Relaxed point defects in Al2SSe (R3m)

Each is one defect in a periodic cell, named by the atoms that it adds and removes. Nearby atoms may have rearranged, and its site needn't be the most stable one. Unless it was free, the lattice is the bulk crystal's, which may come from another functional.

One Al vacancy (Al31S16Se16, net moment 1 μB), relaxed in r2SCAN:
63
Lattice="7.334 -4.2343 -8.3674 0 8.4686 -8.3674 14.668 8.4686 -8.3674" pbc="T T T"
Se 18.408 10.555 -21.332
S 14.669 14.636 -17.851
S 16.541 11.471 -17.837
S 14.669 8.353 -17.683
S 12.814 5.234 -17.649
S 16.523 5.234 -17.649
S 10.943 8.334 -17.611
S 18.395 8.334 -17.611
S 9.07 5.111 -17.32
S 20.267 5.111 -17.32
Al 16.579 13.601 -16.934
Al 14.669 10.501 -16.789
Al 14.669 4.187 -16.671
Al 10.987 10.493 -16.698
Al 18.35 10.493 -16.698
Al 11.056 4.127 -16.575
Al 18.281 4.127 -16.575
Al 12.825 7.339 -16.637
Al 16.512 7.339 -16.637
Al 9.13 7.346 -16.482
Al 14.669 16.514 -16.532
Al 12.785 13.837 -14.389
Se 7.335 2.792 -14.221
Al 14.669 10.618 -14.204
Al 14.669 4.24 -14.085
Al 11.04 10.632 -14.11
Al 10.979 4.281 -13.991
Al 18.358 4.281 -13.991
Al 12.838 7.42 -14.05
Al 16.499 7.42 -14.05
Al 9.172 7.4 -13.901
Se 10.929 2.086 -12.965
Se 12.912 11.81 -13.044
Se 14.669 2.103 -12.94
Se 12.869 5.304 -12.861
Se 16.468 5.304 -12.861
Se 14.669 8.55 -12.929
Se 11.062 8.554 -12.859
Se 9.19 11.663 -12.929
Se 5.497 5.294 -12.845
Se 9.173 5.294 -12.845
Se 7.335 8.512 -12.764
S 12.796 3.002 -9.47
S 3.727 6.324 -9.403
S 10.942 6.324 -9.403
S 5.522 3.092 -9.305
S 9.147 3.092 -9.305
S 7.335 6.309 -9.323
S 7.335 -0.114 -9.214
Al 12.759 5.132 -8.567
Al 7.335 2.035 -8.264
Al 5.51 5.235 -8.345
Al 9.159 5.235 -8.345
Al 5.539 -1.123 -8.114
Al 1.884 5.369 -6.022
Al 5.481 5.298 -5.757
Al 9.188 5.298 -5.757
Al 7.335 2.089 -5.678
Al 3.629 2.163 -5.743
Al 5.497 -1.068 -5.534
Se 1.757 3.341 -4.677
Se 5.479 3.194 -4.561
Se 3.607 0.085 -4.492
